Relaxed crystal structures

MgHg3S4 (P-43m), relaxed in r2SCAN:
{"group": "P-43m", "cell": {"a": 5.858}, "sites": [["Mg", "1a", 0, 0, 0], ["Hg", "3c", 0, 0.5, 0.5], ["S", "4e", 0.2422, 0.2422, 0.2422]]}
